Relaxed structures from a DFT study of these cases:
- bis(acetylacetonato)dioxomolybdenum adsorbed on a full inhibitor layer of butanethiol (bound by BuSH → C4H9S* + ½ H2; 5.9 per nm²) on bare Mo(110)
- the reaction MoO2(acac)2 → C10H13MoO6* + H* (by C-H scission; MoO2(acac)2 = bis(acetylacetonato)dioxomolybdenum) at a full inhibitor layer of butanethiol (bound by BuSH → C4H9S* + ½ H2; 5.9 per nm²) on bare Mo(110)
- the reaction MoO2(acac)2 → MoO(acac)2* + O* (MoO2(acac)2 = bis(acetylacetonato)dioxomolybdenum) at a full inhibitor layer of butanethiol (bound by BuSH → C4H9S* + ½ H2; 5.9 per nm²) on bare Mo(110)
- the reaction [C4H9S]* + MoO2(acac)2 → acac* + [C4H9S]MoO2(acac) (MoO2(acac)2 = bis(acetylacetonato)dioxomolybdenum) at a full inhibitor layer of butanethiol (bound by BuSH → C4H9S* + ½ H2; 5.9 per nm²) on bare Mo(110)
- bis(acetylacetonato)dioxomolybdenum adsorbed on a full inhibitor layer of butanethiol (bound by BuSH → C4H9S* + ½ H2; 5.9 per nm²), less one molecule per cell, on bare Mo(110)
- the reaction MoO2(acac)2 → C10H13MoO6* + H* (by C-H scission; MoO2(acac)2 = bis(acetylacetonato)dioxomolybdenum) at a full inhibitor layer of butanethiol (bound by BuSH → C4H9S* + ½ H2; 5.9 per nm²), less one molecule per cell, on bare Mo(110)
- the reaction [C4H9S]* + MoO2(acac)2 → acac* + [C4H9S]MoO2(acac) (MoO2(acac)2 = bis(acetylacetonato)dioxomolybdenum) at a full inhibitor layer of butanethiol (bound by BuSH → C4H9S* + ½ H2; 5.9 per nm²), less one molecule per cell, on bare Mo(110)
- the reaction MoO2(acac)2 → MoO(acac)2* + O* (MoO2(acac)2 = bis(acetylacetonato)dioxomolybdenum) at a full inhibitor layer of butanethiol (bound by BuSH → C4H9S* + ½ H2; 5.9 per nm²), less one molecule per cell, on bare Mo(110)

They can include metastable forms and reference structures, such as a clean host or a free molecule. Learned potentials proposed many of the starting structures, and made any amorphous part.

A slab (C32H72Mo88S8), relaxed in r2SCAN+rVV10 with the first 44 atoms held:
200
Lattice="12.9631 0 0 -6.1003 11.8623 0 0 0 27.5" pbc="T T F"
Mo 6.482 0 6
Mo 9.15 0.539 6
Mo 11.819 1.078 6
Mo 1.525 1.618 6
Mo 4.194 2.157 6
Mo 6.863 2.696 6
Mo 9.532 3.235 6
Mo -0.762 3.774 6
Mo 1.906 4.314 6
Mo 4.575 4.853 6
Mo 7.244 5.392 6
Mo -3.05 5.931 6
Mo -0.381 6.47 6
Mo 2.288 7.01 6
Mo 4.957 7.549 6
Mo 7.625 8.088 6
Mo -2.669 8.627 6
Mo 0 9.166 6
Mo 2.669 9.706 6
Mo 5.338 10.245 6
Mo -4.957 10.784 6
Mo -2.288 11.323 6
Mo 0 0 8.223
Mo 2.669 0.539 8.223
Mo 5.338 1.078 8.223
Mo 8.007 1.618 8.223
Mo 10.676 2.157 8.223
Mo 0.381 2.696 8.223
Mo 3.05 3.235 8.223
Mo 5.719 3.774 8.223
Mo 8.388 4.314 8.223
Mo -1.906 4.853 8.223
Mo 0.763 5.392 8.223
Mo 3.431 5.931 8.223
Mo 6.1 6.47 8.223
Mo 8.769 7.01 8.223
Mo -1.525 7.549 8.223
Mo 1.144 8.088 8.223
Mo 3.813 8.627 8.223
Mo 6.482 9.166 8.223
Mo -3.813 9.706 8.223
Mo -1.144 10.245 8.223
Mo 1.525 10.784 8.223
Mo 4.194 11.323 8.223
Mo 9.149 0.515 10.443
Mo 11.805 1.1 10.433
Mo -0.77 3.758 10.437
Mo 1.871 4.33 10.411
Mo 4.545 4.85 10.431
Mo 2.291 7.006 10.422
Mo -2.657 8.598 10.441
Mo 5.361 10.251 10.439
Mo -2.314 11.342 10.422
Mo 0.389 11.845 10.444
Mo 1.539 1.616 10.458
Mo 4.191 2.162 10.461
Mo 6.861 2.698 10.487
Mo 9.516 3.231 10.464
Mo 7.229 5.394 10.504
Mo -3.03 5.932 10.459
Mo -0.376 6.473 10.467
Mo 4.956 7.558 10.47
Mo 7.62 8.093 10.468
Mo 0.008 9.174 10.451
Mo 2.674 9.705 10.492
Mo -4.955 10.796 10.454
Mo 5.319 1.002 12.547
Mo 3.827 8.594 12.549
Mo 7.983 1.61 12.627
Mo 10.677 2.132 12.643
Mo 0.341 2.749 12.63
Mo 3.002 3.256 12.568
Mo 8.442 4.367 12.596
Mo -1.914 4.872 12.604
Mo 0.794 5.416 12.55
Mo 3.428 5.907 12.582
Mo 6.021 6.383 12.624
Mo 1.149 8.052 12.637
Mo -3.758 9.743 12.555
Mo -1.149 10.232 12.588
Mo 4.207 11.356 12.625
Mo 6.859 11.843 12.569
Mo -1.506 7.566 12.661
Mo 6.475 9.173 12.669
Mo 2.677 0.572 12.799
Mo 5.686 3.749 12.816
Mo 8.731 7.056 12.795
Mo 1.562 10.757 12.77
S 4.027 2.075 14.368
S 7.418 3.117 14.414
S -4.74 10.944 14.369
S -2.568 6.313 14.456
S 7.023 7.519 14.507
S 0.108 9.436 14.459
S -1.024 2.919 14.647
S 3.076 11.234 14.74
H 4.091 9.03 15.066
H 0.31 1.24 15.682
H 2.358 4.097 15.699
C 3.461 9.687 15.686
H 7.114 5.529 15.801
H 11.551 0.861 15.886
H 2.522 9.162 15.869
C -0.661 1.653 15.959
H 4.034 4.474 16.015
C 6.676 6.502 16.033
H -0.907 7.08 15.973
H 6.524 1.811 16.134
C 3.545 2.387 16.147
H 5.588 6.394 16.073
C -1.971 6.876 16.111
H 7.667 9.505 16.134
H 1.018 10.911 16.117
C 7.124 2.724 16.191
C 0.156 10.241 16.163
C -4.913 10.527 16.161
H -0.751 10.85 16.184
H 2.673 1.75 16.314
H -2.487 7.819 16.311
C 3.203 3.844 16.354
H 9.038 1.801 16.452
H -2.865 9.998 16.536
H 6.505 3.527 16.603
H -5.693 11.18 16.552
H 4.372 2.044 16.774
H 5.199 10.342 16.762
H -1.692 4.913 16.903
C 8.381 2.485 17
C 4.169 10.04 16.982
C -3.648 10.622 16.984
H -3.266 11.647 16.975
H 8.932 3.423 17.133
H 0.91 8.445 17.093
H 9.689 5.59 17.237
C -2.208 5.836 17.185
H 8.32 7.251 17.187
C -0.61 2.284 17.339
H 0.018 3.184 17.305
C 7.244 7.087 17.308
C 0.245 9.284 17.336
H 1.3 5.6 17.369
H 3.683 10.92 17.422
H 2.903 6.309 17.541
H 6.802 8.068 17.506
H -0.734 8.84 17.536
H 11.353 2.617 17.634
H 4.684 8.039 17.585
C 2.853 4.158 17.805
C 2.233 5.543 17.939
C 4.16 8.906 17.999
H 0.965 1.031 18.075
H 7.464 0.944 18.166
H 2.155 3.404 18.184
H 3.128 8.581 18.16
H 7.441 5.19 18.305
H 12.323 0.393 18.37
C -0.049 1.317 18.38
C 8.007 1.877 18.351
H 3.753 4.081 18.427
H -4.135 9.117 18.446
C -3.923 10.19 18.426
H 1.757 10.381 18.398
C 6.993 6.172 18.504
H -0.661 6.569 18.49
H 5.913 5.999 18.601
C -1.724 6.314 18.551
C 0.758 9.979 18.596
H 9.927 0.953 18.746
H -2.243 7.245 18.814
H -4.836 10.684 18.777
H 0.126 10.846 18.818
H 7.303 2.542 18.869
H 2.013 5.792 18.98
H -1.868 9.993 19.07
C 9.205 1.602 19.247
H 5.816 9.638 19.196
C 4.778 9.319 19.327
H -1.369 4.365 19.412
C -2.78 10.508 19.375
H -2.567 11.581 19.387
H 9.72 2.53 19.507
C -1.936 5.27 19.637
H 1.424 8.175 19.6
H 9.973 4.989 19.712
H 8.623 6.897 19.737
C -0.01 1.878 19.794
H 0.568 2.805 19.836
C 7.545 6.738 19.806
C 0.802 9.051 19.803
H 4.23 10.161 19.761
H 7.085 7.7 20.039
H 4.766 8.504 20.053
H -0.196 8.688 20.06
H 8.905 1.114 20.178
H -1.014 2.098 20.161
H -3.009 10.2 20.397
H 0.449 1.169 20.487
H -1.616 5.631 20.616
H 7.361 6.066 20.646
H 1.211 9.555 20.681

A slab (C42H86Mo89O6S8, net moment 1.1 μB), relaxed in r2SCAN+rVV10 with the first 44 atoms held:
231
Lattice="12.9631 0 0 -6.1003 11.8623 0 0 0 32.5" pbc="T T F"
Mo 6.482 0 6
Mo 9.15 0.539 6
Mo 11.819 1.078 6
Mo 1.525 1.618 6
Mo 4.194 2.157 6
Mo 6.863 2.696 6
Mo 9.532 3.235 6
Mo -0.762 3.774 6
Mo 1.906 4.314 6
Mo 4.575 4.853 6
Mo 7.244 5.392 6
Mo -3.05 5.931 6
Mo -0.381 6.47 6
Mo 2.288 7.01 6
Mo 4.957 7.549 6
Mo 7.625 8.088 6
Mo -2.669 8.627 6
Mo 0 9.166 6
Mo 2.669 9.706 6
Mo 5.338 10.245 6
Mo -4.957 10.784 6
Mo -2.288 11.323 6
Mo 0 0 8.223
Mo 2.669 0.539 8.223
Mo 5.338 1.078 8.223
Mo 8.007 1.618 8.223
Mo 10.676 2.157 8.223
Mo 0.381 2.696 8.223
Mo 3.05 3.235 8.223
Mo 5.719 3.774 8.223
Mo 8.388 4.314 8.223
Mo -1.906 4.853 8.223
Mo 0.763 5.392 8.223
Mo 3.431 5.931 8.223
Mo 6.1 6.47 8.223
Mo 8.769 7.01 8.223
Mo -1.525 7.549 8.223
Mo 1.144 8.088 8.223
Mo 3.813 8.627 8.223
Mo 6.482 9.166 8.223
Mo -3.813 9.706 8.223
Mo -1.144 10.245 8.223
Mo 1.525 10.784 8.223
Mo 4.194 11.323 8.223
Mo 9.161 0.516 10.426
Mo 11.797 1.111 10.42
Mo 1.548 1.612 10.439
Mo -0.774 3.769 10.436
Mo -3.043 5.955 10.424
Mo -0.396 6.486 10.438
Mo -2.679 8.623 10.446
Mo 5.375 10.245 10.417
Mo -4.96 10.791 10.443
Mo -2.293 11.331 10.431
Mo 4.203 2.145 10.484
Mo 6.871 2.676 10.453
Mo 9.537 3.25 10.479
Mo 1.903 4.322 10.461
Mo 4.541 4.844 10.462
Mo 7.233 5.4 10.492
Mo 2.257 7 10.465
Mo 4.933 7.54 10.481
Mo 7.612 8.094 10.456
Mo 0.021 9.184 10.456
Mo 2.684 9.703 10.485
Mo 0.396 11.845 10.458
Mo 3.869 8.672 12.531
Mo -0.009 0.025 12.554
Mo 5.288 1.066 12.6
Mo 7.942 1.642 12.599
Mo 10.674 2.172 12.583
Mo 0.405 2.676 12.638
Mo 8.435 4.388 12.592
Mo 0.71 5.37 12.562
Mo 6.069 6.493 12.624
Mo -1.5 7.566 12.566
Mo -3.735 9.738 12.568
Mo -1.111 10.194 12.613
Mo 4.203 11.373 12.587
Mo 2.657 0.495 12.698
Mo 2.949 3.155 12.743
Mo 5.689 3.779 12.703
Mo -1.918 4.864 12.732
Mo 1.224 8.057 12.701
Mo 6.494 9.184 12.68
Mo 1.575 10.786 12.748
Mo 3.432 5.78 12.809
Mo 8.775 7.023 12.765
O 5.032 5.304 13.923
O 1.798 6.393 13.97
S 7.376 3.173 14.399
S -5.148 10.703 14.381
S 3.862 1.677 14.511
S -0.824 3.556 14.505
S -2.547 6.595 14.517
S 7.157 7.479 14.546
S 0.242 9.713 14.538
S 3.014 11.796 14.61
Mo 1.462 4.564 14.981
H 4.11 7.26 15.149
H 10.561 1.962 15.41
H 4.283 10 15.563
H 6.029 5.793 15.842
H 2.502 7.612 15.775
H -2.786 11.629 15.82
C 11.392 2.516 15.856
H 7.801 5.686 15.948
H -2.861 8.473 15.925
C 3.419 10.553 15.933
H 6.177 1.976 15.962
C 6.944 6.361 16.015
H -1.191 7.857 16.024
H 6.387 9.634 15.971
H 2.577 9.866 15.978
C 6.964 10.557 16.043
H -0.779 11.308 15.965
H 6.28 11.408 16.041
H 0.973 11.536 15.964
C 3.238 0.831 16.06
H 2.19 1.124 16.09
H -0.778 1.813 16.12
C 6.616 2.967 16.061
H 5.799 3.692 16.122
C 3.518 7.338 16.07
C -2.245 7.579 16.071
C 0.175 10.797 16.058
O 3.142 4.969 16.173
O 0.653 5.923 16.428
O 1.226 3.115 16.504
H 3.938 8.124 16.689
H 10.059 3.925 16.755
C 3.5 6.032 16.804
C 10.967 3.379 17.022
H 5.051 1.146 17.144
H 8.366 2.314 17.081
C 7.552 3.024 17.246
H -1.228 4.132 17.194
H 9.474 6.248 17.22
H 1.058 9.228 17.201
H -4.33 9.78 17.157
C -5.083 10.571 17.24
H -4.534 11.503 17.234
H 4.602 11.808 17.216
C 3.981 1.215 17.325
H 8.003 4.014 17.334
C 6.912 7.147 17.306
H 7.718 7.884 17.299
C 0.272 9.974 17.32
C 3.676 11.227 17.264
H 8.987 0.103 17.446
C -2.576 6.831 17.351
H 5.975 7.711 17.352
H -0.658 9.414 17.434
H 3.779 2.259 17.57
H -1.785 6.109 17.556
C 0.747 5.784 17.698
C 1.073 3.337 17.751
H 0.83 1.249 18.144
C 3.816 6.098 18.159
H 9.849 2.005 18.269
C 10.766 2.591 18.316
H -0.205 7.606 18.302
H 1.551 7.628 18.322
H 4.583 9.566 18.287
H -2.09 11.149 18.312
H 6.49 1.624 18.443
H 11.571 1.858 18.415
C 0.901 4.578 18.354
H 2.849 9.614 18.427
C 3.741 10.247 18.434
C 3.645 0.301 18.512
C 6.763 2.675 18.509
H 5.817 3.223 18.504
H 6.291 5.467 18.488
C 7.029 6.27 18.548
C 0.675 7.018 18.538
H 4.025 7.097 18.524
C -2.742 7.776 18.547
H -3.709 8.278 18.471
H -2.003 8.58 18.489
H 6.578 9.47 18.527
C 7.084 10.435 18.537
H 6.292 11.188 18.523
H 1.489 11.286 18.505
H 2.574 0.191 18.584
H 8.01 5.787 18.557
C 0.51 10.816 18.565
H -0.199 11.633 18.554
C 1.073 2.165 18.675
O 3.718 3.865 18.948
H 2.068 2.096 19.11
C 3.781 5.083 19.157
H 9.936 4.231 19.449
H 0.908 4.591 19.434
H 0.372 2.315 19.496
C 10.737 3.496 19.537
H -1.29 4.047 19.632
H 0.681 6.779 19.6
C 7.464 2.899 19.839
C 6.841 7.047 19.844
H -4.183 9.976 19.837
C -5.103 10.566 19.845
C 3.864 10.936 19.788
H 4.743 11.583 19.833
C 4.125 0.793 19.877
H 8.355 2.279 19.945
C -2.629 7.099 19.905
H 5.863 7.534 19.87
C 0.381 10.07 19.886
H 5.21 0.829 19.967
H 7.766 3.94 19.97
H 9.56 6.343 20.044
H -1.663 6.604 20.019
H 7.599 7.823 19.959
H 1.13 9.282 19.986
H -0.604 9.605 19.986
H 2.993 11.564 19.991
H 3.774 1.807 20.072
H -4.826 11.599 20.059
H 10.569 2.934 20.459
C 3.803 5.542 20.607
H 3.944 10.209 20.6
H 3.756 0.131 20.665
H 6.786 2.65 20.66
H 6.906 6.39 20.714
H 3.807 6.625 20.73
H -2.733 7.827 20.714
H 7.247 10.215 20.678
H 0.507 10.753 20.728
H 2.926 5.126 21.107
H 4.68 5.121 21.105

A slab (C32H72Mo88S8), relaxed in r2SCAN+rVV10 with the first 44 atoms held:
200
Lattice="12.9631 0 0 -6.1003 11.8623 0 0 0 27.5" pbc="T T F"
Mo 6.482 0 6
Mo 9.15 0.539 6
Mo 11.819 1.078 6
Mo 1.525 1.618 6
Mo 4.194 2.157 6
Mo 6.863 2.696 6
Mo 9.532 3.235 6
Mo -0.762 3.774 6
Mo 1.906 4.314 6
Mo 4.575 4.853 6
Mo 7.244 5.392 6
Mo -3.05 5.931 6
Mo -0.381 6.47 6
Mo 2.288 7.01 6
Mo 4.957 7.549 6
Mo 7.625 8.088 6
Mo -2.669 8.627 6
Mo 0 9.166 6
Mo 2.669 9.706 6
Mo 5.338 10.245 6
Mo -4.957 10.784 6
Mo -2.288 11.323 6
Mo 0 0 8.223
Mo 2.669 0.539 8.223
Mo 5.338 1.078 8.223
Mo 8.007 1.618 8.223
Mo 10.676 2.157 8.223
Mo 0.381 2.696 8.223
Mo 3.05 3.235 8.223
Mo 5.719 3.774 8.223
Mo 8.388 4.314 8.223
Mo -1.906 4.853 8.223
Mo 0.763 5.392 8.223
Mo 3.431 5.931 8.223
Mo 6.1 6.47 8.223
Mo 8.769 7.01 8.223
Mo -1.525 7.549 8.223
Mo 1.144 8.088 8.223
Mo 3.813 8.627 8.223
Mo 6.482 9.166 8.223
Mo -3.813 9.706 8.223
Mo -1.144 10.245 8.223
Mo 1.525 10.784 8.223
Mo 4.194 11.323 8.223
Mo 11.79 1.105 10.411
Mo 9.522 3.228 10.44
Mo 7.255 5.382 10.427
Mo -0.382 6.504 10.428
Mo 5.364 10.232 10.436
Mo -4.954 10.805 10.438
Mo -2.32 11.348 10.423
Mo 0.397 11.84 10.434
Mo 9.136 0.511 10.454
Mo 1.532 1.632 10.514
Mo 4.191 2.143 10.46
Mo 6.86 2.68 10.48
Mo -0.765 3.789 10.457
Mo 1.892 4.325 10.451
Mo 4.566 4.834 10.502
Mo -3.036 5.934 10.458
Mo 2.3 7.007 10.46
Mo 4.965 7.547 10.461
Mo 7.632 8.086 10.465
Mo -2.663 8.643 10.475
Mo 0.015 9.173 10.456
Mo 2.684 9.729 10.454
Mo -1.082 10.248 12.547
Mo 12.922 0.001 12.59
Mo 5.317 1.029 12.571
Mo 7.946 1.639 12.611
Mo 10.695 2.184 12.568
Mo 0.286 2.668 12.65
Mo 5.736 3.819 12.644
Mo 8.429 4.347 12.626
Mo -1.923 4.843 12.554
Mo 0.796 5.413 12.587
Mo 6.137 6.48 12.622
Mo 8.732 6.955 12.611
Mo 1.169 8.07 12.578
Mo 3.858 8.64 12.582
Mo 6.497 9.217 12.618
Mo -3.725 9.654 12.644
Mo 4.183 11.369 12.622
Mo 3.443 5.952 12.652
Mo -1.494 7.513 12.681
Mo 2.607 0.459 12.77
Mo 3.077 3.246 12.795
Mo 1.553 10.777 12.809
S 3.953 1.675 14.429
S 1.357 4.002 14.402
S 4.649 7.212 14.426
S -3.239 8.083 14.52
S 0.117 9.461 14.46
S 7.568 3.119 14.555
S -5.032 11.109 14.555
S 3.052 11.666 14.727
H 4.017 9.547 15.395
H 9.395 4.398 15.508
H 9.596 2.652 15.74
H 7.649 8.2 15.71
H -1.522 10.597 15.715
C 8.89 3.483 15.833
H 3.773 5.456 15.814
H 8.316 6.562 15.784
H 12.405 0.438 15.877
H 1.006 1.243 15.858
C 8.556 7.621 15.906
C 3.796 10.462 15.944
C 0.515 0.285 16.015
C 3.913 6.525 15.994
C -0.512 10.302 16.01
H 2.934 7.007 16.075
H 0.105 11.201 16.098
H 4.748 10.916 16.231
C 3.711 1.566 16.253
C 1.227 4.027 16.251
H -0.613 5.144 16.347
H 3.669 0.498 16.475
H 2.731 1.994 16.45
H 0.8 3.064 16.536
H 0.83 6.122 16.543
H 2.251 4.088 16.627
H 4.936 3.281 16.707
C 0.384 5.156 16.804
H 2.045 9.625 16.779
H 5.739 1.743 16.933
C 4.782 2.257 17.07
H 5.735 6.257 17.088
H -1.163 8.597 17.135
C 2.915 10.174 17.141
C 8.355 3.616 17.243
C 4.781 6.783 17.206
H 7.947 0.172 17.314
H 7.531 4.341 17.264
C -3.828 7.922 17.271
H 5.023 7.852 17.263
H -3.527 8.974 17.318
C -0.544 9.485 17.282
H -4.196 11.188 17.335
C -5.241 11.518 17.347
H -2.919 7.329 17.421
H 0.454 9.126 17.544
H 7.119 10.611 17.491
H 10.302 0.814 17.633
H 7.936 2.659 17.573
H 3.459 9.49 17.809
H 9.835 5.037 17.869
C 2.478 11.397 17.943
H 10.304 3.369 18.115
C 9.459 4.062 18.2
H 7.243 8.236 18.237
H -2.141 10.567 18.242
C 0.286 4.996 18.323
H 7.804 6.582 18.287
H 1.287 1.491 18.381
H 3.883 5.265 18.437
C 8.137 7.621 18.383
C -1.086 10.334 18.433
H -0.56 11.296 18.438
C 9.756 0.351 18.459
C 0.652 0.609 18.521
H -0.381 0.972 18.52
C 4.385 2.274 18.546
H -0.278 4.084 18.548
C 4.09 6.341 18.493
H -1.352 6.381 18.627
H 3.113 6.835 18.56
H 3.495 2.904 18.668
H 1.293 4.838 18.73
H 0.242 7.093 18.845
H 1.858 11.068 18.783
H 4.08 1.267 18.852
C -0.348 6.191 19.013
H 4.359 11.582 19.013
H 9.428 1.15 19.126
H 5.847 3.759 19.145
H 6.363 2.097 19.405
C 5.502 2.769 19.452
C 9.009 4.148 19.651
H 5.876 6.143 19.711
C 4.906 6.644 19.742
H 8.179 4.849 19.769
H 5.096 7.718 19.832
C 8.704 7.855 19.775
H -1.456 8.711 19.825
C -0.942 9.673 19.796
H -3.936 8.891 19.896
H -4.085 11.481 19.883
C -5.125 11.817 19.858
H 8.666 3.176 20.016
H -3.394 7.213 19.958
H 0.11 9.492 20.03
H 7.206 10.941 20.028
H -0.428 6.039 20.092
H 9.82 4.482 20.301
H 5.18 2.833 20.493
H 7.963 7.642 20.55
H 4.39 6.317 20.647
H -1.358 10.299 20.589
H 0.826 0.644 20.691

A slab (C33H70Mo88O2S7), relaxed in r2SCAN+rVV10 with the first 44 atoms held:
200
Lattice="12.9631 0 0 -6.1003 11.8623 0 0 0 32.5" pbc="T T F"
Mo 6.482 0 6
Mo 9.15 0.539 6
Mo 11.819 1.078 6
Mo 1.525 1.618 6
Mo 4.194 2.157 6
Mo 6.863 2.696 6
Mo 9.532 3.235 6
Mo -0.762 3.774 6
Mo 1.906 4.314 6
Mo 4.575 4.853 6
Mo 7.244 5.392 6
Mo -3.05 5.931 6
Mo -0.381 6.47 6
Mo 2.288 7.01 6
Mo 4.957 7.549 6
Mo 7.625 8.088 6
Mo -2.669 8.627 6
Mo 0 9.166 6
Mo 2.669 9.706 6
Mo 5.338 10.245 6
Mo -4.957 10.784 6
Mo -2.288 11.323 6
Mo 0 0 8.223
Mo 2.669 0.539 8.223
Mo 5.338 1.078 8.223
Mo 8.007 1.618 8.223
Mo 10.676 2.157 8.223
Mo 0.381 2.696 8.223
Mo 3.05 3.235 8.223
Mo 5.719 3.774 8.223
Mo 8.388 4.314 8.223
Mo -1.906 4.853 8.223
Mo 0.763 5.392 8.223
Mo 3.431 5.931 8.223
Mo 6.1 6.47 8.223
Mo 8.769 7.01 8.223
Mo -1.525 7.549 8.223
Mo 1.144 8.088 8.223
Mo 3.813 8.627 8.223
Mo 6.482 9.166 8.223
Mo -3.813 9.706 8.223
Mo -1.144 10.245 8.223
Mo 1.525 10.784 8.223
Mo 4.194 11.323 8.223
Mo 9.128 0.526 10.436
Mo 11.785 1.101 10.398
Mo 6.828 2.704 10.432
Mo 1.91 4.327 10.416
Mo 7.262 5.372 10.42
Mo -3.035 5.937 10.449
Mo 4.973 7.56 10.447
Mo -2.658 8.616 10.447
Mo 2.671 9.731 10.415
Mo 5.375 10.217 10.426
Mo -2.308 11.327 10.45
Mo 1.52 1.625 10.476
Mo 4.19 2.146 10.462
Mo 9.524 3.227 10.468
Mo -0.757 3.785 10.465
Mo 4.552 4.877 10.458
Mo -0.377 6.445 10.469
Mo 2.272 7.003 10.494
Mo 7.628 8.091 10.48
Mo 0.011 9.159 10.493
Mo -4.952 10.781 10.459
Mo 0.396 11.85 10.482
Mo 0.378 2.689 12.546
Mo 4.206 11.314 12.53
Mo 12.925 0.033 12.557
Mo 5.292 1.062 12.582
Mo 10.705 2.136 12.567
Mo 3.102 3.235 12.593
Mo 5.708 3.82 12.649
Mo 8.405 4.349 12.577
Mo 3.436 5.934 12.649
Mo 6.14 6.481 12.587
Mo 1.157 8.122 12.579
Mo 3.814 8.651 12.551
Mo -3.712 9.656 12.588
Mo -1.1 10.236 12.646
Mo 7.934 1.684 12.717
Mo -1.96 4.769 12.687
Mo 8.743 6.94 12.657
Mo -1.568 7.518 12.696
Mo 2.594 0.496 12.772
Mo 0.924 5.3 12.777
Mo 6.497 9.219 12.761
Mo 1.516 10.79 12.791
O 0.134 6.925 14.065
S 9.079 0.317 14.331
S -5.019 10.837 14.344
S 3.776 1.855 14.418
S 5.129 7.712 14.357
S 7.215 3.294 14.513
S -3.069 7.903 14.585
O -1.733 4.65 14.711
S 0.133 10.055 14.748
C 1.037 6.109 14.781
H 2.359 7.74 15.231
C -0.653 4.195 15.287
C 0.58 4.816 15.258
H 11.87 2.101 15.366
H 6.372 0.458 15.621
H 9.22 4.168 15.558
H 7.835 5.26 15.742
C 1.929 6.862 15.717
C 8.165 4.221 15.831
H 1.367 4.291 15.79
H -1.306 11.589 15.859
H -2.534 6.02 15.966
H 4.723 10.668 16.005
C -0.235 11.41 15.955
H 2.106 2.136 16.075
C -0.855 2.924 16.058
H 2.735 6.209 16.051
C -5.227 11.229 16.15
C 9.287 0.266 16.162
H 0.874 0.458 16.19
C 3.19 2.039 16.167
H 3.68 4.12 16.199
H 5.01 6.288 16.246
C -2.797 7.045 16.213
C 5.133 7.373 16.185
H 3.128 9.993 16.234
H 7.267 7.523 16.334
H 9.942 1.107 16.392
H -0.842 7.908 16.401
H 6.734 10.881 16.405
H 8.31 0.446 16.609
H 1.364 7.189 16.6
H 4.243 7.854 16.596
H -3.174 10.836 16.638
C 3.791 10.8 16.568
H 3.419 1.114 16.7
H 0.015 2.647 16.654
H 11.249 3.056 16.723
H 9.206 7.05 16.734
C 3.794 3.245 16.851
C 6.382 7.816 16.908
H 4.872 3.094 16.971
C -1.716 7.722 17.033
H 6.403 8.909 16.975
C -4.169 10.627 17.046
H -4.265 9.537 17.052
H 8.111 2.56 17.183
C 7.902 3.635 17.203
H -2.064 8.705 17.367
H 1.158 10.667 17.425
C 0.127 11.034 17.381
H 6.84 3.738 17.453
H -0.493 10.195 17.708
H -0.868 5.943 17.883
H 6.633 1.204 17.973
H 11.75 0.303 18.119
H 2.061 3.627 18.069
H 9.808 4.111 18.088
C 4.048 10.689 18.074
C 3.142 3.501 18.208
H 6.505 6.116 18.207
C -1.311 6.881 18.242
C 6.058 0.348 18.342
H 5.011 0.676 18.332
C 8.746 4.279 18.298
H 8.61 5.363 18.276
H 3.569 5.623 18.31
C 6.408 7.202 18.308
H 4.647 9.789 18.255
H 1.898 0.406 18.435
C -4.283 11.174 18.468
H 0.558 7.925 18.609
H 3.098 10.525 18.595
C 10.849 0.039 18.68
H 10.199 0.918 18.682
H 8.493 7.637 18.734
H 3.266 2.614 18.841
H -2.202 6.597 18.815
H 5.437 7.368 18.791
C 3.711 4.723 18.914
H -5.286 10.963 18.857
H -2.228 10.822 19.04
H 4.784 4.61 19.088
C -0.331 7.604 19.158
C 7.51 7.748 19.2
H 7.359 8.811 19.396
C -3.231 10.61 19.412
H -3.322 9.527 19.506
H -0.788 8.499 19.588
H 8.535 2.659 19.729
C 8.391 3.742 19.678
H 5.042 11.711 19.714
C 6.486 0.023 19.766
H 1.453 11.648 19.807
H 7.342 3.941 19.913
H 3.23 4.891 19.88
H -0.003 6.968 19.983
H 7.54 7.231 20.162
H -0.155 11.018 20.155
H 6.306 0.861 20.442
H -3.314 11.043 20.411
H 9.002 4.198 20.459

A molecule (C9H16MoO4S), relaxed in r2SCAN+rVV10:
31
C9H16MoO4S
C -1.657 2.216 -0.054
C -0.292 1.761 -0.551
C 0.794 2.805 -0.333
C 2.168 2.403 -0.852
S 2.88 0.952 0.008
H -1.626 2.459 1.01
H -1.991 3.108 -0.588
H -2.412 1.44 -0.197
H -0.341 1.499 -1.612
H -0.013 0.846 -0.009
H 0.506 3.732 -0.844
H 0.863 3.045 0.733
H 2.886 3.207 -0.682
H 2.139 2.175 -1.918
Mo 1.849 -0.873 -1.063
O 3.036 -2.051 -1.276
O 1.623 -0.084 -2.547
C -2.232 -2.466 -1.223
C -0.992 -2.029 -0.513
O -0.023 -1.701 -1.291
C -0.927 -2.004 0.872
C 0.268 -1.723 1.549
C 0.351 -1.817 3.038
O 1.336 -1.399 0.947
H -2.56 -1.671 -1.894
H -1.998 -3.33 -1.849
H -3.032 -2.721 -0.534
H -1.802 -2.283 1.441
H 1.142 -2.519 3.308
H 0.646 -0.844 3.437
H -0.587 -2.129 3.489
